Relaxed surfaces of Sc2O (P-3m1)

Miller indices refer to the conventional cell with roughly a = 3.2 Å, c = 5.4 Å. A slab's termination, or an adsorbate's site, needn't be the most stable one. Unless it was free, the lattice is the bulk crystal's, which may come from another functional.

A (0001) slab with Sc2 beyond the crystal's formula (2 O and 6 Sc atoms, net moment 0.2 μB), relaxed in r2SCAN:
8
Lattice="3.1793 0 0 -1.5897 2.7534 0 0 0 28.1226" pbc="T T F"
Sc 0 1.836 7.441
Sc 1.59 0.918 10.109
O 0 0 11.439
Sc 0 1.836 12.72
Sc 1.59 0.918 15.403
O 0 0 16.683
Sc 0 1.836 18.013
Sc 1.59 0.918 20.682

A (0001) slab (4 O and 8 Sc atoms), relaxed in r2SCAN:
12
Lattice="3.1793 0 0 0 5.5068 0 0 0 25.4522" pbc="T T F"
O 0 0.041 7.797
Sc 1.59 4.613 8.54
Sc 0 1.733 8.804
Sc 0 3.67 11.413
Sc 1.59 0.916 11.456
O 1.59 2.781 12.709
O 0 5.479 12.743
Sc 0 1.837 13.996
Sc 1.59 4.59 14.039
Sc 1.59 1.021 16.649
Sc 0 3.648 16.907
O 1.59 2.715 17.653

A (0001) slab with Sc4 beyond the crystal's formula (2 O and 8 Sc atoms, net moment 1.3 μB), relaxed in r2SCAN:
10
Lattice="3.1793 0 0 -1.5897 2.7534 0 0 0 33.3339" pbc="T T F"
Sc 1.59 0.918 7.334
Sc 0 1.836 10.04
Sc 1.59 0.918 12.73
O 0 0 14.047
Sc 0 1.836 15.325
Sc 1.59 0.918 18.009
O 0 0 19.287
Sc 0 1.836 20.604
Sc 1.59 0.918 23.294
Sc 0 1.836 26

A (0001) slab (2 O and 4 Sc atoms, net moment 1.4 μB), relaxed in r2SCAN:
6
Lattice="3.1793 0 0 -1.5897 2.7534 0 0 0 22.7817" pbc="T T F"
Sc 1.59 0.918 7.483
O 0 0 8.763
Sc 0 1.836 10.044
Sc 1.59 0.918 12.738
O 0 0 14.019
Sc 0 1.836 15.299
